Relaxed surfaces of ZrSc (R-3m)

Miller indices refer to the conventional cell with roughly a = 3.2 Å, c = 31.7 Å. A slab's termination, or an adsorbate's site, needn't be the most stable one. Unless it was free, the lattice is the bulk crystal's, which may come from another functional.

A (0001) slab (2 Sc and 2 Zr atoms), relaxed in r2SCAN+D4:
4
Lattice="3.2319 0 0 -1.616 2.7989 0 0 0 22.7456" pbc="T T F"
Sc 0 0 7.554
Zr 0 1.866 10.062
Zr 1.616 0.933 12.684
Sc 0 0 15.192
